Relaxed structures from a DFT study of one Y atom on free-standing monolayer 1H-MoS2 with a 21.8° tilt boundary of pentagons and heptagons, with Mo-Mo bonds

They can include metastable forms and reference structures, such as a clean host or a free molecule. Learned potentials proposed many of the starting structures, and made any amorphous part.

A slab (Mo40S80Y, net moment 1 μB), relaxed in r2SCAN+rVV10:
121
Lattice="16.932 0 0 0 20.971 0 0 0 17" pbc="T T F"
S 4.836 9.436 6.442
S 13.257 9.448 6.416
S 4.838 11.534 6.442
S 13.257 11.522 6.415
S 3.593 1.436 6.538
S 0.514 2.39 6.54
S 16.909 5.515 6.547
S 5.469 6.45 6.541
S 2.4 7.43 6.492
S 10.837 7.419 6.507
S 16.344 8.706 6.55
S 1.901 10.485 6.512
S 10.355 10.486 6.512
S 16.344 12.264 6.55
S 2.401 13.54 6.491
S 10.838 13.552 6.506
S 5.47 14.52 6.54
S 16.911 15.455 6.546
S 0.515 18.581 6.54
S 3.594 19.534 6.537
S 6.552 0 6.647
S 12.161 1.423 6.573
S 9.028 2.256 6.583
S 6.095 3.28 6.602
S 14.553 3.369 6.595
S 3.011 4.426 6.561
S 11.461 4.408 6.594
S 8.444 5.451 6.56
S 13.912 6.522 6.558
S 7.878 8.7 6.578
S 7.88 12.271 6.577
S 13.913 14.449 6.558
S 8.445 15.521 6.559
S 3.012 16.544 6.56
S 11.463 16.563 6.593
S 14.554 17.602 6.594
S 6.096 17.691 6.602
S 9.029 18.715 6.583
S 12.162 19.548 6.572
S 15.177 0 6.765
Mo 1.826 1.217 8.101
Mo 7.243 1.81 8.149
Mo 4.252 3.091 8.133
Mo 9.626 4.085 8.135
Mo 1.181 4.159 8.115
Mo 6.665 5.069 8.117
Mo 15.127 5.148 8.119
Mo 3.631 6.133 8.098
Mo 12.075 6.145 8.113
Mo 0.607 7.247 8.089
Mo 9.055 7.203 8.102
Mo 6.085 8.187 8.089
Mo 14.581 8.274 8.089
Mo 3.014 9.073 8.078
Mo 11.454 9.075 8.091
Mo 0.115 10.485 8.076
Mo 8.615 10.486 8.088
Mo 3.016 11.896 8.078
Mo 11.455 11.896 8.09
Mo 14.582 12.697 8.088
Mo 6.087 12.783 8.088
Mo 0.608 13.723 8.088
Mo 9.057 13.769 8.101
Mo 3.632 14.837 8.097
Mo 12.077 14.826 8.112
Mo 15.128 15.822 8.118
Mo 6.667 15.902 8.116
Mo 1.182 16.811 8.114
Mo 9.627 16.886 8.134
Mo 4.253 17.879 8.132
Mo 7.243 19.16 8.149
Mo 1.827 19.753 8.101
Mo 4.629 0 8.156
Mo 13.193 0 8.202
Mo 10.436 1.165 8.173
Mo 15.737 1.973 8.162
Mo 12.753 3.119 8.156
Mo 12.754 17.852 8.156
Mo 15.738 18.998 8.161
Mo 10.437 19.806 8.173
S 7.87 8.714 9.606
S 16.347 8.722 9.615
S 1.9 10.485 9.638
S 16.348 12.249 9.615
S 7.872 12.258 9.606
S 6.554 0 9.658
S 15.163 0 9.736
S 3.571 1.454 9.733
S 9.013 2.289 9.722
S 0.533 2.473 9.734
S 6.089 3.306 9.665
S 14.554 3.416 9.699
S 11.455 4.447 9.675
S 3.017 4.463 9.662
S 8.436 5.481 9.675
S 16.915 5.558 9.66
S 5.461 6.474 9.66
S 13.916 6.55 9.653
S 10.834 7.442 9.695
S 2.398 7.452 9.681
S 4.827 9.438 9.723
S 10.354 10.486 9.665
S 4.829 11.532 9.723
S 2.4 13.519 9.68
S 10.835 13.53 9.694
S 13.917 14.421 9.652
S 5.463 14.496 9.659
S 16.916 15.412 9.659
S 8.437 15.49 9.674
S 3.018 16.507 9.661
S 11.456 16.524 9.674
S 14.555 17.554 9.698
S 6.09 17.664 9.665
S 0.534 18.497 9.734
S 9.013 18.682 9.721
S 3.571 19.516 9.732
S 12.137 1.459 9.785
S 13.259 9.45 9.761
S 13.26 11.521 9.76
S 12.138 19.512 9.785
Y 0.696 -0.001 10.585

A slab (Mo40S80Y, net moment 1 μB), relaxed in r2SCAN+rVV10:
121
Lattice="16.932 0 0 0 20.971 0 0 0 17" pbc="T T F"
S 4.85 9.437 6.421
S 13.29 9.436 6.429
S 4.85 11.534 6.42
S 13.29 11.534 6.429
S 3.607 1.437 6.507
S 0.509 2.354 6.528
S 3.004 4.429 6.541
S 8.441 5.452 6.544
S 16.904 5.499 6.524
S 5.469 6.456 6.519
S 13.907 6.46 6.526
S 2.396 7.43 6.469
S 10.848 7.412 6.489
S 16.345 8.719 6.543
S 1.928 10.485 6.471
S 10.382 10.485 6.488
S 16.345 12.252 6.543
S 2.396 13.541 6.469
S 10.848 13.559 6.489
S 5.469 14.515 6.519
S 13.907 14.51 6.526
S 8.441 15.518 6.544
S 16.904 15.471 6.524
S 3.004 16.542 6.541
S 0.509 18.616 6.528
S 3.607 19.534 6.507
S 6.545 0 6.635
S 12.115 1.418 6.556
S 9.003 2.256 6.57
S 6.085 3.289 6.586
S 14.539 3.324 6.582
S 11.446 4.395 6.576
S 7.895 8.702 6.558
S 7.895 12.269 6.559
S 11.446 16.576 6.576
S 14.539 17.646 6.582
S 6.086 17.682 6.586
S 9.003 18.714 6.57
S 12.115 19.552 6.557
S 15.091 0 6.71
Mo 4.625 0 8.143
Mo 1.867 1.207 8.075
Mo 7.223 1.816 8.137
Mo 15.707 1.917 8.145
Mo 4.243 3.093 8.115
Mo 12.731 3.099 8.142
Mo 1.176 4.148 8.092
Mo 9.613 4.08 8.12
Mo 6.659 5.076 8.1
Mo 15.125 5.103 8.098
Mo 3.63 6.136 8.075
Mo 12.076 6.12 8.094
Mo 0.603 7.237 8.064
Mo 9.064 7.201 8.083
Mo 6.097 8.19 8.067
Mo 14.552 8.196 8.066
Mo 3.021 9.075 8.054
Mo 11.469 9.069 8.07
Mo 0.176 10.486 8.05
Mo 8.637 10.485 8.067
Mo 3.021 11.895 8.054
Mo 11.469 11.902 8.07
Mo 6.097 12.781 8.067
Mo 14.552 12.774 8.066
Mo 0.604 13.734 8.064
Mo 9.064 13.77 8.083
Mo 3.63 14.834 8.076
Mo 12.076 14.851 8.094
Mo 6.659 15.894 8.1
Mo 15.126 15.867 8.098
Mo 1.176 16.823 8.092
Mo 9.613 16.89 8.12
Mo 4.243 17.877 8.115
Mo 12.731 17.871 8.142
Mo 15.707 19.054 8.145
Mo 7.224 19.155 8.137
Mo 1.867 19.764 8.075
Mo 13.146 0 8.187
Mo 10.401 1.165 8.164
Mo 10.401 19.806 8.164
S 6.544 0 9.648
S 6.076 3.319 9.65
S 3.007 4.47 9.64
S 16.912 5.546 9.636
S 5.458 6.483 9.64
S 13.915 6.493 9.644
S 7.885 8.717 9.584
S 16.35 8.736 9.572
S 1.925 10.485 9.629
S 10.38 10.485 9.647
S 16.35 12.235 9.572
S 7.885 12.253 9.584
S 5.458 14.487 9.64
S 13.915 14.478 9.644
S 16.912 15.424 9.636
S 3.007 16.501 9.64
S 6.076 17.652 9.65
S 15.108 0 9.727
S 3.576 1.454 9.728
S 8.986 2.295 9.712
S 0.538 2.45 9.703
S 14.546 3.374 9.677
S 11.441 4.438 9.662
S 8.432 5.487 9.657
S 10.846 7.437 9.674
S 2.392 7.454 9.655
S 4.838 9.439 9.7
S 13.293 9.438 9.705
S 4.837 11.532 9.7
S 13.294 11.532 9.705
S 2.392 13.517 9.655
S 10.846 13.534 9.674
S 8.432 15.483 9.657
S 11.441 16.533 9.662
S 14.546 17.597 9.677
S 0.538 18.521 9.703
S 8.987 18.676 9.712
S 3.576 19.517 9.728
S 12.099 1.455 9.777
S 12.098 19.515 9.777
Y 0.662 0 10.58

A slab (Mo40S80Y, net moment 1 μB), relaxed in r2SCAN+rVV10:
121
Lattice="16.932 0 0 0 20.971 0 0 0 17" pbc="T T F"
S 3.877 1.444 6.836
S 13.263 9.451 6.822
S 13.263 11.519 6.822
S 3.877 19.527 6.836
S 12.028 1.464 6.901
S 9.021 2.368 6.904
S 14.434 3.456 6.895
S 11.426 4.471 6.947
S 8.444 5.531 6.939
S 5.439 6.494 6.935
S 2.379 7.421 6.908
S 10.836 7.456 6.901
S 4.801 9.437 6.855
S 1.882 10.485 6.935
S 10.354 10.486 6.923
S 4.802 11.532 6.855
S 2.38 13.549 6.908
S 10.837 13.515 6.901
S 5.44 14.475 6.935
S 8.445 15.44 6.938
S 11.426 16.5 6.946
S 14.435 17.515 6.895
S 9.021 18.604 6.903
S 12.028 19.507 6.901
S 6.797 0 7.021
S 14.897 0 6.975
S 0.516 2.279 6.987
S 6.16 3.393 6.954
S 3.007 4.403 6.96
S 16.905 5.475 6.955
S 13.907 6.553 6.957
S 7.855 8.73 6.983
S 16.347 8.698 6.969
S 7.857 12.242 6.982
S 16.347 12.273 6.969
S 13.907 14.418 6.956
S 16.906 15.495 6.954
S 3.008 16.567 6.959
S 6.16 17.578 6.954
S 0.516 18.691 6.987
Y 0.161 0 8.505
Mo 4.885 0 8.503
Mo 13.027 0 8.503
Mo 10.313 1.18 8.503
Mo 2.294 1.269 8.503
Mo 7.323 1.925 8.503
Mo 15.433 2.068 8.503
Mo 4.372 3.113 8.503
Mo 12.67 3.149 8.503
Mo 1.175 4.097 8.502
Mo 9.616 4.138 8.502
Mo 6.68 5.15 8.502
Mo 15.086 5.139 8.502
Mo 3.615 6.118 8.501
Mo 12.061 6.169 8.501
Mo 0.591 7.212 8.501
Mo 9.058 7.247 8.501
Mo 6.062 8.209 8.5
Mo 14.58 8.284 8.501
Mo 2.988 9.067 8.5
Mo 11.462 9.085 8.5
Mo 0.104 10.485 8.5
Mo 8.608 10.487 8.5
Mo 2.989 11.903 8.5
Mo 11.462 11.886 8.5
Mo 14.58 12.687 8.5
Mo 6.064 12.76 8.5
Mo 9.059 13.725 8.5
Mo 0.592 13.758 8.501
Mo 12.062 14.802 8.501
Mo 3.616 14.852 8.501
Mo 6.681 15.821 8.501
Mo 15.086 15.832 8.501
Mo 9.617 16.833 8.502
Mo 1.175 16.873 8.502
Mo 12.671 17.822 8.502
Mo 4.373 17.858 8.502
Mo 15.434 18.902 8.503
Mo 7.323 19.045 8.502
Mo 2.294 19.701 8.504
Mo 10.314 19.791 8.503
S 6.798 0 9.985
S 14.897 0 10.032
S 0.516 2.281 10.019
S 3.007 4.405 10.045
S 16.905 5.477 10.049
S 13.906 6.554 10.046
S 7.855 8.731 10.017
S 16.347 8.699 10.032
S 7.857 12.242 10.017
S 16.347 12.272 10.032
S 13.907 14.417 10.045
S 16.906 15.494 10.048
S 3.008 16.565 10.044
S 0.516 18.689 10.019
S 12.028 1.465 10.105
S 9.021 2.369 10.101
S 6.16 3.394 10.05
S 14.434 3.457 10.11
S 11.426 4.473 10.057
S 8.444 5.533 10.064
S 5.439 6.495 10.067
S 2.379 7.422 10.093
S 10.835 7.457 10.1
S 4.801 9.437 10.145
S 1.882 10.485 10.065
S 10.354 10.486 10.076
S 4.802 11.532 10.145
S 2.38 13.548 10.093
S 10.836 13.514 10.1
S 5.44 14.474 10.066
S 8.445 15.439 10.063
S 11.426 16.498 10.056
S 14.434 17.513 10.11
S 6.161 17.576 10.05
S 9.021 18.602 10.101
S 12.028 19.506 10.104
S 3.877 1.444 10.171
S 13.263 9.451 10.178
S 13.263 11.519 10.178
S 3.878 19.526 10.171
